Relaxed structures from a DFT study of Ca on Si's site in SiC (P63mc)

They can include metastable forms and reference structures, such as a clean host or a free molecule. Learned potentials proposed many of the starting structures, and made any amorphous part.

A periodic cell (C200CaSi199, charge -2), relaxed in HSE06:
400
Lattice="15.3638 0 0 -7.6819 13.3055 0 0 0 20.1123" pbc="T T T"
Si 0.001 0.001 0
Si 3.073 0 -0.001
Si 6.145 0.001 0
Si 9.219 0.001 -0.001
Si 12.29 0.001 -0.001
Si -1.538 2.662 0.002
Si 1.536 2.66 0
Si 4.609 2.66 0
Si 7.683 2.662 0.002
Si 10.755 2.662 0
Si -3.073 5.322 0
Si -0.002 5.323 -0.001
Si 6.147 5.323 -0.001
Si 9.219 5.322 0
Si -4.609 7.982 0.002
Si -1.537 7.982 -0.001
Si 7.682 7.982 -0.001
Si -6.145 10.645 0
Si -3.074 10.645 0
C 0 0 1.884
C 3.073 0 1.882
C 6.145 0 1.884
C 9.22 0.001 1.882
C 12.289 0.001 1.882
C -1.538 2.662 1.885
C 1.537 2.662 1.884
C 4.609 2.662 1.884
C 7.683 2.662 1.885
C 10.755 2.661 1.886
C -3.073 5.322 1.886
C -0.002 5.323 1.882
C 3.073 5.325 1.878
C 6.147 5.324 1.882
C 9.218 5.322 1.886
C -4.609 7.982 1.885
C -1.536 7.982 1.882
C 1.536 7.983 1.882
C 4.609 7.983 1.882
C 7.681 7.982 1.882
C -6.146 10.645 1.884
C -3.072 10.645 1.884
C 0.002 10.643 1.878
C 3.073 10.644 1.882
C 6.143 10.643 1.878
Si -0.001 1.775 2.514
Si 3.073 1.771 2.519
Si 6.146 1.775 2.514
Si 9.218 1.774 2.517
Si 12.291 1.774 2.517
Si -1.536 4.435 2.517
Si 1.537 4.438 2.509
Si 4.609 4.438 2.509
Si 7.682 4.435 2.517
Si 10.755 4.435 2.517
Si -3.073 7.097 2.517
Si 0 7.097 2.514
Si 3.073 7.097 2.513
Si 6.145 7.097 2.514
Si 9.218 7.097 2.517
Si -4.609 9.757 2.514
Si -1.534 9.757 2.509
Si 1.537 9.757 2.513
Si 4.609 9.757 2.513
Si 7.679 9.756 2.509
Si -6.143 12.42 2.518
Si -3.076 12.42 2.519
Si 0.002 12.417 2.509
Si 3.073 12.418 2.514
Si 6.143 12.417 2.509
C -0.001 1.775 4.399
C 3.073 1.771 4.405
C 6.147 1.775 4.399
C 9.218 1.774 4.406
C 12.291 1.774 4.406
C -1.536 4.435 4.406
C 1.537 4.443 4.392
C 4.609 4.443 4.392
C 7.681 4.435 4.406
C 10.755 4.435 4.407
C -3.073 7.097 4.406
C 0.001 7.097 4.401
C 3.073 7.099 4.401
C 6.144 7.097 4.401
C 9.218 7.097 4.406
C -4.609 9.756 4.399
C -1.53 9.754 4.392
C 1.538 9.756 4.401
C 4.607 9.756 4.401
C 7.675 9.754 4.392
C -6.143 12.42 4.405
C -3.075 12.42 4.405
C 0.006 12.414 4.392
C 3.073 12.417 4.401
C 6.139 12.414 4.392
Si -1.533 2.659 5.033
Si 1.538 2.67 5.018
Si 4.608 2.67 5.018
Si 7.679 2.659 5.033
Si 10.755 2.66 5.032
Si -3.072 5.323 5.032
Si 0.002 5.324 5.028
Si 3.073 5.324 5.025
Si 6.143 5.324 5.028
Si 9.217 5.323 5.032
Si -4.609 7.987 5.033
Si -1.534 7.985 5.028
Si 1.537 7.984 5.027
Si 4.609 7.984 5.027
Si 7.679 7.985 5.028
Si -3.065 10.641 5.018
Si 0.002 10.643 5.025
Si 3.073 10.644 5.027
Si 6.144 10.643 5.025
Si 9.21 10.641 5.018
Si -1.53 13.3 5.018
Si 1.536 13.303 5.028
Si 4.609 13.303 5.028
Si 7.675 13.3 5.018
Si 3.073 0 5.068
C -1.535 2.66 6.917
C 1.535 2.685 6.879
C 4.61 2.685 6.879
C 7.68 2.66 6.917
C 10.755 2.661 6.915
C -3.072 5.323 6.915
C 0 5.327 6.908
C 3.073 5.328 6.908
C 6.146 5.327 6.908
C 9.218 5.323 6.915
C -4.609 7.985 6.917
C -1.533 7.981 6.908
C 1.537 7.984 6.911
C 4.608 7.984 6.91
C 7.678 7.981 6.908
C -3.052 10.632 6.879
C 0.005 10.642 6.908
C 3.073 10.643 6.91
C 6.141 10.642 6.908
C 9.198 10.632 6.879
C -1.515 13.294 6.879
C 1.54 13.304 6.908
C 4.605 13.304 6.908
C 7.66 13.294 6.879
C 3.073 0 6.964
Si 1.48 0.919 7.535
Si 4.665 0.919 7.535
Si 10.755 0.883 7.544
Si 3.073 3.545 7.533
Si 9.216 3.547 7.546
Si 12.293 3.547 7.546
Si -1.533 6.211 7.544
Si 1.536 6.21 7.542
Si 4.609 6.21 7.542
Si 7.678 6.211 7.544
Si 10.755 6.211 7.546
Si 0 8.87 7.542
Si 3.073 8.87 7.541
Si 6.145 8.87 7.542
Si -4.609 11.467 7.535
Si -1.54 11.533 7.533
Si 1.536 11.531 7.542
Si 4.609 11.531 7.542
Si 7.685 11.533 7.533
Si 7.683 0.882 7.55
Si 13.827 0.882 7.55
Si 0.004 3.552 7.55
Si 6.141 3.552 7.55
Si -3.068 8.872 7.55
Si 9.213 8.872 7.55
C 1.226 1.066 9.304
C 4.92 1.067 9.304
C -4.609 11.174 9.305
C 7.75 0.882 9.439
C 10.755 0.887 9.434
C 13.759 0.882 9.439
C 3.073 3.547 9.425
C -0.03 3.61 9.439
C 6.175 3.61 9.439
C 9.223 3.551 9.435
C 12.286 3.551 9.435
C -1.536 6.209 9.434
C 1.537 6.215 9.434
C 4.608 6.215 9.434
C 7.682 6.21 9.434
C 10.755 6.204 9.435
C -3.034 8.814 9.439
C 9.18 8.814 9.439
C 0.006 8.868 9.434
C 3.073 8.87 9.433
C 6.14 8.868 9.434
C -1.538 11.532 9.425
C 1.541 11.527 9.434
C 4.604 11.527 9.434
C 7.683 11.532 9.425
Ca 3.073 0.001 9.975
Si 6.187 0.028 10.033
Si 15.322 0.028 10.033
Si -1.538 2.662 10.049
Si 1.491 2.683 10.033
Si 4.655 2.684 10.033
Si 7.683 2.662 10.049
Si -4.609 7.981 10.049
Si -3.076 10.594 10.033
Si 9.222 10.594 10.033
Si 10.755 2.66 10.053
Si -3.072 5.323 10.053
Si -0.01 5.343 10.058
Si 3.073 5.315 10.05
Si 6.155 5.343 10.058
Si 9.217 5.323 10.053
Si -1.523 7.965 10.058
Si 1.539 7.985 10.054
Si 4.606 7.985 10.054
Si 7.668 7.965 10.058
Si -0.007 10.648 10.05
Si 3.073 10.642 10.054
Si 6.152 10.648 10.05
Si 1.559 13.303 10.058
Si 4.586 13.303 10.058
C -0.001 0 11.94
C 6.146 0 11.94
C -1.536 2.661 11.942
C 1.536 2.662 11.94
C 4.609 2.663 11.94
C 7.682 2.661 11.942
C 10.755 2.66 11.942
C -3.072 5.323 11.942
C 0 5.329 11.947
C 3.073 5.322 11.942
C 6.145 5.329 11.947
C 9.218 5.323 11.942
C -4.609 7.984 11.942
C -1.53 7.981 11.947
C 1.537 7.984 11.944
C 4.608 7.984 11.944
C 7.676 7.981 11.947
C -6.147 10.644 11.94
C -3.072 10.644 11.94
C 0 10.645 11.942
C 3.073 10.643 11.944
C 6.145 10.645 11.942
C 1.542 13.302 11.947
C 4.604 13.302 11.947
C 3.073 0 12.249
Si 0.008 1.77 12.565
Si 3.073 1.767 12.608
Si 6.138 1.77 12.565
Si 9.216 1.773 12.566
Si 12.293 1.773 12.566
Si -1.534 4.434 12.566
Si 1.536 4.428 12.566
Si 4.609 4.428 12.566
Si 7.679 4.434 12.566
Si 10.755 4.435 12.566
Si -3.073 7.099 12.566
Si 0.001 7.097 12.575
Si 3.073 7.094 12.568
Si 6.144 7.097 12.575
Si 9.218 7.099 12.566
Si -4.609 9.766 12.565
Si -1.543 9.761 12.566
Si 1.534 9.759 12.568
Si 4.611 9.759 12.568
Si 7.688 9.761 12.566
Si -6.139 12.422 12.608
Si -3.08 12.422 12.608
Si -0.006 12.422 12.566
Si 3.073 12.417 12.575
Si 6.151 12.423 12.566
C 0.002 1.773 14.469
C 3.073 1.814 14.508
C 6.143 1.773 14.469
C 9.218 1.774 14.463
C 12.291 1.774 14.463
C -1.537 4.435 14.463
C 1.534 4.441 14.465
C 4.612 4.441 14.465
C 7.682 4.435 14.463
C 10.755 4.435 14.462
C -3.073 7.096 14.463
C 0.001 7.097 14.468
C 3.073 7.097 14.463
C 6.144 7.097 14.468
C 9.218 7.096 14.463
C -4.609 9.76 14.469
C -1.533 9.753 14.465
C 1.537 9.757 14.463
C 4.608 9.757 14.463
C 7.678 9.753 14.465
C -6.18 12.399 14.507
C -3.039 12.399 14.508
C 0.006 12.418 14.465
C 3.073 12.417 14.468
C 6.14 12.418 14.465
Si 3.073 0 15.044
Si 9.218 0 15.082
Si 12.291 0 15.082
Si -1.533 2.659 15.081
Si 1.536 2.669 15.096
Si 4.609 2.669 15.096
Si 7.678 2.659 15.081
Si 10.755 2.661 15.08
Si -3.073 5.323 15.08
Si 0 5.323 15.082
Si 3.073 5.322 15.081
Si 6.145 5.323 15.082
Si 9.218 5.323 15.08
Si -4.609 7.988 15.081
Si -1.536 7.984 15.082
Si 1.537 7.984 15.082
Si 4.608 7.984 15.082
Si 7.681 7.984 15.082
Si -3.066 10.64 15.096
Si -0.001 10.645 15.081
Si 3.073 10.644 15.082
Si 6.146 10.645 15.081
Si 9.211 10.64 15.096
Si -1.529 13.302 15.096
Si 7.675 13.302 15.096
C 3.073 0 16.962
C 6.152 0.003 16.983
C 9.219 0.001 16.971
C 12.29 0.002 16.971
C 15.357 0.003 16.983
C -1.538 2.662 16.972
C 1.53 2.665 16.983
C 4.615 2.665 16.983
C 7.684 2.662 16.972
C 10.755 2.662 16.969
C -3.073 5.322 16.969
C -0.002 5.322 16.971
C 3.073 5.322 16.971
C 6.147 5.322 16.971
C 9.219 5.322 16.969
C -4.609 7.981 16.972
C -1.537 7.982 16.971
C 1.537 7.984 16.97
C 4.609 7.984 16.97
C 7.683 7.982 16.971
C -3.072 10.637 16.983
C 0 10.644 16.971
C 3.073 10.644 16.97
C 6.145 10.645 16.971
C 9.218 10.637 16.983
Si 1.539 0.885 17.596
Si 4.606 0.885 17.596
Si 7.683 0.889 17.603
Si 10.755 0.888 17.597
Si 13.826 0.889 17.603
Si -0.003 3.548 17.603
Si 3.073 3.547 17.6
Si 6.148 3.548 17.603
Si 9.219 3.549 17.597
Si 12.291 3.549 17.597
Si -1.537 6.209 17.597
Si 1.536 6.209 17.596
Si 4.61 6.209 17.596
Si 7.682 6.209 17.597
Si 10.755 6.209 17.597
Si -3.074 8.868 17.603
Si -0.001 8.87 17.596
Si 3.073 8.87 17.597
Si 6.146 8.87 17.596
Si 9.219 8.868 17.603
Si -4.609 11.535 17.596
Si -1.537 11.532 17.6
Si 1.536 11.532 17.596
Si 4.609 11.532 17.596
Si 7.683 11.532 17.6
C 1.536 0.887 19.491
C 4.609 0.887 19.491
C 7.684 0.889 19.494
C 10.755 0.889 19.489
C 13.825 0.889 19.494
C -0.003 3.549 19.494
C 3.073 3.549 19.492
C 6.148 3.549 19.494
C 9.219 3.549 19.49
C 12.29 3.549 19.49
C -1.538 6.209 19.489
C 1.535 6.209 19.489
C 4.61 6.209 19.489
C 7.683 6.209 19.489
C 10.755 6.208 19.49
C -3.073 8.868 19.494
C -0.001 8.87 19.489
C 3.073 8.87 19.489
C 6.146 8.87 19.488
C 9.219 8.868 19.494
C -4.609 11.532 19.491
C -1.536 11.531 19.492
C 1.537 11.532 19.489
C 4.608 11.532 19.488
C 7.681 11.531 19.492
Si 3.073 5.323 20.109
Si 1.536 7.983 20.11
Si 4.61 7.983 20.11
Si 0 10.644 20.109
Si 3.073 10.645 20.11
Si 6.145 10.644 20.109

A periodic cell (C200CaSi199, net moment 2 μB), relaxed in DD-r2SCAN (15.1% exact exchange):
400
Lattice="15.3472 0 0 -7.6736 13.291 0 0 0 20.0951" pbc="T T T"
Si 0 0 -0.001
Si 3.069 0 -0.001
Si 6.138 0 -0.001
Si -1.537 2.659 -0.001
Si 1.534 2.658 -0.001
Si 4.604 2.658 -0.001
Si 7.675 2.659 -0.001
Si 10.743 2.659 -0.002
Si -3.07 5.317 -0.001
Si 9.209 5.317 -0.001
Si -4.604 7.974 0.001
Si -1.536 7.974 -0.002
Si 7.674 7.974 -0.002
Si -6.139 10.633 0
Si -3.07 10.633 0
C 0 0 1.885
C 3.069 0.001 1.884
C 6.138 0 1.885
C 9.209 0.001 1.88
C 12.276 0.001 1.88
C -1.537 2.66 1.883
C 1.535 2.659 1.884
C 4.603 2.659 1.884
C 7.675 2.66 1.883
C 10.743 2.659 1.883
C -3.07 5.317 1.883
C -0.002 5.318 1.881
C 3.069 5.32 1.878
C 6.14 5.318 1.881
C 9.208 5.317 1.883
C -4.604 7.974 1.884
C -1.535 7.974 1.881
C 1.535 7.975 1.881
C 4.604 7.975 1.881
C 7.673 7.974 1.881
C -6.139 10.634 1.886
C -3.069 10.634 1.886
C 0.001 10.632 1.879
C 3.069 10.633 1.881
C 6.137 10.632 1.879
Si -0.003 1.774 2.506
Si 3.069 1.77 2.51
Si 6.141 1.774 2.506
Si 9.209 1.772 2.51
Si 12.277 1.772 2.51
Si -1.536 4.432 2.51
Si 1.534 4.435 2.503
Si 4.604 4.435 2.503
Si 7.674 4.432 2.51
Si 10.743 4.431 2.511
Si -3.07 7.089 2.512
Si 0 7.09 2.508
Si 3.069 7.091 2.508
Si 6.139 7.09 2.508
Si 9.208 7.089 2.512
Si -4.604 9.746 2.511
Si -1.533 9.746 2.506
Si 1.535 9.747 2.508
Si 4.603 9.747 2.508
Si 7.671 9.746 2.506
Si -6.136 12.407 2.513
Si -3.073 12.407 2.513
Si 0.003 12.403 2.504
Si 3.069 12.404 2.508
Si 6.135 12.403 2.504
C -0.003 1.774 4.395
C 3.069 1.772 4.406
C 6.141 1.774 4.395
C 9.209 1.772 4.4
C 12.277 1.772 4.4
C -1.535 4.432 4.401
C 1.535 4.44 4.389
C 4.604 4.44 4.389
C 7.674 4.432 4.401
C 10.743 4.431 4.402
C -3.07 7.09 4.402
C 0.001 7.091 4.397
C 3.069 7.092 4.398
C 6.138 7.091 4.397
C 9.208 7.09 4.402
C -4.604 9.747 4.398
C -1.53 9.745 4.392
C 1.536 9.746 4.399
C 4.602 9.746 4.399
C 7.668 9.745 4.392
C -6.136 12.408 4.41
C -3.073 12.408 4.41
C 0.007 12.401 4.39
C 3.069 12.403 4.397
C 6.132 12.401 4.39
Si 3.069 0.002 5.043
Si -1.537 2.66 5.019
Si 1.531 2.673 4.999
Si 4.607 2.672 4.999
Si 7.675 2.66 5.019
Si 10.743 2.659 5.021
Si -3.07 5.318 5.023
Si -0.001 5.322 5.016
Si 3.069 5.322 5.015
Si 6.139 5.322 5.016
Si 9.208 5.318 5.023
Si -4.604 7.976 5.025
Si -1.534 7.975 5.02
Si 1.535 7.976 5.02
Si 4.604 7.976 5.02
Si 7.672 7.975 5.02
Si -3.063 10.627 5.012
Si 0.002 10.631 5.018
Si 3.069 10.632 5.02
Si 6.136 10.631 5.018
Si 9.201 10.627 5.012
Si -1.523 13.287 5.001
Si 1.537 13.289 5.016
Si 4.601 13.289 5.016
Si 7.661 13.287 5.001
C -1.537 2.659 6.906
C 1.528 2.687 6.874
C 4.61 2.687 6.874
C 7.675 2.659 6.906
C 10.743 2.658 6.906
C -3.07 5.317 6.907
C -0.001 5.324 6.9
C 3.069 5.321 6.903
C 6.14 5.324 6.9
C 9.208 5.317 6.907
C -4.604 7.976 6.91
C -1.531 7.973 6.902
C 1.536 7.975 6.904
C 4.603 7.975 6.904
C 7.669 7.973 6.902
C -3.052 10.622 6.882
C 0.004 10.631 6.903
C 3.069 10.631 6.904
C 6.135 10.631 6.903
C 9.19 10.622 6.882
C -1.509 13.282 6.874
C 1.54 13.288 6.9
C 4.598 13.288 6.9
C 7.647 13.282 6.874
C 3.069 0.006 6.99
Si 1.469 0.924 7.466
Si 4.67 0.924 7.466
Si 7.689 0.885 7.528
Si 10.743 0.884 7.532
Si 13.797 0.885 7.528
Si 3.069 3.55 7.518
Si 9.211 3.547 7.535
Si 12.275 3.547 7.535
Si -0.009 3.56 7.527
Si 6.147 3.56 7.527
Si -1.535 6.205 7.534
Si 1.534 6.206 7.532
Si 4.605 6.206 7.532
Si 7.673 6.205 7.534
Si 10.743 6.204 7.537
Si -3.063 8.855 7.541
Si 0.001 8.859 7.534
Si 3.069 8.86 7.534
Si 6.138 8.859 7.534
Si 9.201 8.855 7.541
Si -4.604 11.438 7.535
Si -1.534 11.514 7.525
Si 1.536 11.516 7.534
Si 4.602 11.516 7.534
Si 7.672 11.514 7.525
C 1.164 1.099 9.291
C 4.975 1.099 9.291
C -4.604 11.203 9.327
C 7.723 0.888 9.421
C 10.743 0.886 9.423
C 13.762 0.888 9.421
C 3.069 3.538 9.419
C 9.214 3.546 9.425
C 12.272 3.546 9.425
C -0.03 3.585 9.42
C 6.168 3.585 9.42
C -1.534 6.197 9.424
C 1.535 6.204 9.425
C 4.603 6.204 9.425
C 7.673 6.197 9.424
C 10.743 6.196 9.426
C -3.039 8.811 9.428
C 9.177 8.811 9.428
C 0.004 8.856 9.425
C 3.069 8.859 9.425
C 6.134 8.856 9.425
C -1.537 11.514 9.42
C 1.537 11.514 9.425
C 4.601 11.514 9.425
C 7.676 11.514 9.42
Ca 3.069 0.071 9.868
Si 7.687 2.663 10.048
Si 10.743 2.658 10.048
Si 13.798 2.663 10.048
Si 9.209 5.316 10.048
Si 12.276 5.316 10.048
Si 1.537 7.976 10.049
Si 4.601 7.976 10.049
Si 10.743 7.967 10.045
Si -3.069 10.582 10.045
Si 0.002 10.625 10.048
Si 3.069 10.627 10.049
Si 6.136 10.625 10.048
Si 9.208 10.582 10.045
Si 1.497 2.737 10.071
Si 4.641 2.737 10.071
Si -0.008 5.339 10.054
Si 3.069 5.326 10.05
Si 6.146 5.339 10.054
Si -1.523 7.957 10.053
Si 7.661 7.957 10.053
Si -1.452 13.271 10.068
Si 1.557 13.282 10.052
Si 4.581 13.282 10.052
Si 7.59 13.271 10.068
C -1.536 2.657 11.931
C 1.535 2.661 11.941
C 4.604 2.661 11.941
C 7.674 2.657 11.931
C 10.743 2.656 11.931
C -3.069 5.315 11.931
C 0.001 5.319 11.936
C 3.069 5.316 11.933
C 6.138 5.319 11.936
C 9.208 5.315 11.931
C -1.53 7.97 11.936
C 1.535 7.973 11.933
C 4.603 7.973 11.933
C 7.669 7.97 11.936
C 10.743 7.972 11.932
C -3.068 10.629 11.935
C 0 10.63 11.933
C 3.069 10.63 11.933
C 6.138 10.63 11.933
C 9.206 10.629 11.935
C -1.533 13.287 11.939
C 1.537 13.287 11.935
C 4.601 13.287 11.935
C 7.671 13.287 11.939
C 3.069 0.003 12.148
Si -0.001 1.77 12.565
Si 3.069 1.754 12.6
Si 6.14 1.77 12.565
Si 9.209 1.77 12.562
Si 12.277 1.77 12.562
Si -1.535 4.431 12.562
Si 1.534 4.433 12.571
Si 4.604 4.433 12.571
Si 7.674 4.431 12.562
Si 10.743 4.43 12.56
Si -3.07 7.089 12.561
Si 0 7.09 12.567
Si 3.069 7.09 12.563
Si 6.138 7.09 12.567
Si 9.208 7.089 12.561
Si -4.604 9.748 12.562
Si -1.539 9.745 12.564
Si 1.534 9.745 12.562
Si 4.604 9.745 12.562
Si 7.677 9.745 12.564
Si -6.121 12.406 12.589
Si -3.087 12.406 12.589
Si 0.001 12.4 12.569
Si 3.069 12.401 12.567
Si 6.137 12.4 12.569
C 10.743 4.429 14.45
C 0.002 1.77 14.456
C 3.069 1.799 14.488
C 6.136 1.77 14.456
C 9.208 1.771 14.451
C 12.278 1.771 14.451
C -1.535 4.429 14.451
C 1.533 4.434 14.457
C 4.605 4.434 14.457
C 7.673 4.429 14.451
C -3.07 7.088 14.451
C 0.001 7.088 14.455
C 3.069 7.088 14.452
C 6.138 7.088 14.455
C 9.208 7.088 14.451
C -4.604 9.748 14.456
C -1.532 9.742 14.454
C 1.535 9.746 14.452
C 4.603 9.746 14.452
C 7.671 9.742 14.454
C -6.162 12.391 14.483
C -3.047 12.391 14.483
C 0.004 12.403 14.456
C 3.069 12.403 14.454
C 6.134 12.403 14.456
Si 9.209 -0.001 15.074
Si 12.277 -0.001 15.074
Si -1.534 2.657 15.073
Si 1.535 2.663 15.086
Si 4.604 2.663 15.086
Si 7.672 2.657 15.073
Si 10.743 2.658 15.071
Si -3.07 5.316 15.071
Si -0.002 5.317 15.075
Si 3.069 5.317 15.076
Si 6.14 5.317 15.075
Si 9.208 5.316 15.071
Si -4.604 7.976 15.072
Si -1.535 7.974 15.073
Si 1.534 7.974 15.073
Si 4.604 7.974 15.073
Si 7.673 7.974 15.073
Si -3.065 10.629 15.083
Si -0.001 10.631 15.074
Si 3.069 10.631 15.073
Si 6.139 10.631 15.074
Si 9.204 10.629 15.083
Si -4.604 13.289 15.057
Si -1.532 13.286 15.084
Si 7.67 13.286 15.084
C 3.069 0 16.956
C 6.143 0.002 16.966
C 9.208 0.001 16.957
C 12.277 0.001 16.957
C 15.343 0.002 16.966
C -1.536 2.658 16.958
C 1.53 2.661 16.967
C 4.608 2.661 16.967
C 7.674 2.658 16.958
C 10.743 2.658 16.955
C -3.07 5.316 16.955
C -0.002 5.316 16.958
C 3.069 5.316 16.958
C 6.14 5.316 16.958
C 9.208 5.316 16.955
C -4.604 7.973 16.958
C -1.536 7.973 16.958
C 1.535 7.974 16.956
C 4.604 7.974 16.956
C 7.674 7.973 16.958
C -3.07 10.628 16.966
C 0 10.632 16.958
C 3.069 10.632 16.956
C 6.139 10.632 16.958
C 9.208 10.628 16.966
Si 1.536 0.885 17.585
Si 4.603 0.885 17.585
Si 7.674 0.887 17.588
Si 10.743 0.886 17.584
Si 13.811 0.887 17.588
Si -0.003 3.544 17.589
Si 3.069 3.544 17.587
Si 6.141 3.544 17.589
Si 9.209 3.544 17.583
Si 12.277 3.544 17.583
Si -1.536 6.202 17.584
Si 1.534 6.202 17.584
Si 4.605 6.202 17.584
Si 7.674 6.202 17.584
Si 10.743 6.202 17.584
Si -3.071 8.859 17.588
Si -0.001 8.86 17.584
Si 3.069 8.86 17.584
Si 6.139 8.86 17.584
Si 9.209 8.859 17.588
Si -4.604 11.52 17.585
Si -1.536 11.518 17.587
Si 1.534 11.519 17.583
Si 4.604 11.519 17.583
Si 7.674 11.518 17.587
C 1.535 0.886 19.477
C 4.604 0.886 19.477
C 7.674 0.887 19.477
C 10.743 0.887 19.473
C 13.811 0.887 19.477
C -0.002 3.545 19.478
C 3.069 3.545 19.476
C 6.14 3.545 19.478
C 9.209 3.545 19.474
C 12.277 3.545 19.474
C -1.536 6.202 19.473
C 1.534 6.203 19.473
C 4.605 6.203 19.473
C 7.675 6.202 19.473
C 10.743 6.202 19.474
C -3.07 8.86 19.478
C -0.001 8.86 19.473
C 3.069 8.861 19.473
C 6.139 8.86 19.473
C 9.208 8.86 19.478
C -4.604 11.519 19.477
C -1.535 11.519 19.476
C 1.535 11.519 19.473
C 4.603 11.519 19.473
C 7.673 11.519 19.476
Si 9.209 0.001 20.093
Si 12.276 0.001 20.093
Si -0.002 5.317 20.093
Si 3.069 5.318 20.091
Si 6.14 5.317 20.093
Si 1.534 7.975 20.092
Si 4.604 7.975 20.092
Si 0 10.632 20.092
Si 3.069 10.633 20.092
Si 6.138 10.632 20.092
